Relaxed structures from a DFT study of C on Si's site next to a vacancy of N in Si3N4 (P63/m); on the N site with 3 Si at a mean 1.73 Å

They can include metastable forms, forms that only their symmetry keeps from distorting, and reference structures, such as a clean host or a free molecule. Many lattices were held, and may come from another functional. Learned potentials proposed many of the starting structures, and made any amorphous part.

A supercell with the defect (1 C, 95 N and 71 Si atoms, net moment 1 μB), relaxed in HSE06:
167
Lattice="0 -13.173 0 11.4082 -6.5865 0 -3.8027 6.5865 11.6245" pbc="T T T"
N 8.582 -15.321 0.726
Si 5.196 -14.671 0.725
Si 2.643 -14.352 0.726
Si 10.009 -14.326 0.726
N 5.246 -12.921 0.721
N 1.366 -11.208 0.731
N 9.017 -11.185 0.722
Si -0.231 -10.517 0.736
Si 7.418 -10.501 0.717
N -0.029 -8.803 0.731
N 4.822 -8.759 0.729
N 7.628 -8.783 0.721
Si 1.568 -8.15 0.728
Si 9.22 -8.101 0.726
Si 6.237 -7.753 0.727
N 1.364 -6.437 0.726
N 8.997 -6.376 0.732
N 5.03 -4.684 0.726
C 3.611 -4.375 0.726
N 1.164 -2.189 0.724
N 2.911 -4.544 1.996
N 6.133 -15.167 2.139
Si 1.414 -5.46 2.137
N 7.556 -4.386 2.146
N 10.366 -17.586 2.196
Si 7.748 -15.832 2.156
N 2.437 -13.375 2.178
N 9.998 -13.372 2.178
Si 5.195 -11.999 2.177
Si 2.215 -11.656 2.18
Si 9.853 -11.64 2.177
N 3.804 -10.969 2.187
N 6.606 -10.989 2.175
Si 4.013 -9.257 2.183
N 2.415 -8.575 2.182
N 10.082 -8.541 2.168
N 6.201 -6.804 2.179
Si 8.953 -5.423 2.182
Si 5.971 -5.084 2.162
N 0.052 -4.385 2.169
Si 0.274 -2.663 2.155
Si 3.609 -3.936 3.519
N 3.783 -2.21 3.534
N 8.577 -15.331 3.607
Si 5.372 -14.692 3.613
Si 10.003 -14.33 3.623
N 5.216 -12.963 3.629
N 1.364 -11.215 3.636
N 9.004 -11.193 3.628
Si -0.222 -10.504 3.65
Si 7.413 -10.495 3.628
N -0.018 -8.784 3.642
N 4.822 -8.758 3.639
N 7.626 -8.78 3.624
Si 1.58 -8.112 3.632
Si 9.22 -8.1 3.623
Si 6.236 -7.748 3.634
N 1.42 -6.381 3.612
N 9.007 -6.374 3.637
N 5.18 -4.631 3.623
N 1.033 -2.179 3.634
Si 2.421 -1.148 3.623
N 2.792 -4.407 5.007
Si 5.186 -12.015 5.084
Si 2.206 -11.655 5.091
N 3.799 -10.977 5.092
N 6.595 -10.996 5.08
Si 4.007 -9.26 5.091
N 2.415 -8.563 5.088
N -1.418 -6.797 5.082
N 6.2 -6.798 5.087
Si 1.389 -5.429 5.06
Si 8.985 -5.429 5.098
Si -1.586 -5.069 5.086
Si 6.014 -5.074 5.075
N 0.005 -4.393 5.082
N 7.602 -4.391 5.075
Si 0.215 -2.677 5.082
Si 7.797 -2.672 5.073
N -1.366 -1.959 5.085
N 6.206 -1.975 5.071
N 2.4 -0.209 5.083
N -1.022 2.181 5.118
N 8.612 -15.348 6.527
N 5.213 -12.964 6.539
N 8.983 -11.206 6.541
Si 7.397 -10.499 6.539
N 4.807 -8.758 6.55
N 7.605 -8.781 6.537
Si 1.583 -8.104 6.541
Si 9.198 -8.103 6.54
Si -1.391 -7.744 6.538
Si 6.219 -7.745 6.543
N 1.42 -6.375 6.522
N 5.175 -4.623 6.523
Si 3.591 -3.914 6.488
N 1.018 -2.178 6.538
N 3.801 -2.197 6.508
Si 5.391 -1.517 6.534
Si 2.42 -1.158 6.535
N 1.367 -11.213 6.551
Si -0.217 -10.5 6.588
N -0.009 -8.782 6.57
N 9.022 -6.375 6.555
Si 5.18 -12.017 7.995
N 3.798 -10.976 8.004
N 6.584 -10.996 7.993
Si 3.994 -9.258 8.004
N 2.401 -8.563 8.003
N -1.404 -6.796 7.993
N 6.186 -6.797 7.996
Si 1.388 -5.428 7.979
Si -1.591 -5.068 7.998
Si 6.014 -5.069 7.981
N 0.002 -4.392 7.991
N 2.795 -4.407 7.962
N 7.606 -4.393 7.986
Si 0.21 -2.674 7.993
Si 7.816 -2.677 7.989
N -1.38 -1.973 7.996
N 6.235 -1.961 7.988
N 2.4 -0.212 7.99
Si -2.417 1.157 8.016
Si 2.21 1.513 8
N -1.015 2.181 8.071
N 7.589 -8.784 9.448
N 1.417 -6.375 9.436
N 5.199 -4.607 9.44
Si 3.609 -3.909 9.423
N 1.022 -2.173 9.444
N 3.822 -2.193 9.439
Si -2.221 -1.525 9.45
Si 2.433 -1.161 9.443
N -2.773 4.408 9.437
Si 7.386 -10.504 9.453
N -0.02 -8.796 9.544
N 4.774 -8.744 9.47
Si 1.568 -8.105 9.46
Si -1.383 -7.735 9.453
Si 6.201 -7.743 9.455
N -2.435 -4.627 9.452
Si 5.416 -1.515 9.453
N -2.384 0.206 9.464
N 5.202 0.211 9.452
N 1.376 1.954 9.453
Si -0.195 2.651 9.558
Si 5.15 -12.01 10.906
N 3.753 -10.972 10.933
N 6.563 -11 10.902
Si 3.945 -9.245 10.921
N 2.329 -8.58 10.935
N -1.366 -6.789 10.898
N 6.195 -6.785 10.899
Si 1.393 -5.413 10.889
Si -1.586 -5.069 10.906
Si 6.049 -5.053 10.891
N 0.002 -4.382 10.894
N 2.803 -4.401 10.881
N 7.656 -4.385 10.901
Si 0.211 -2.67 10.899
N -1.386 -1.987 10.899
N 6.278 -1.956 10.908
N 2.399 -0.217 10.899
Si -2.389 1.127 10.939
Si 2.168 1.503 10.913
Si -3.529 3.923 10.917
N -0.893 2.043 11.081
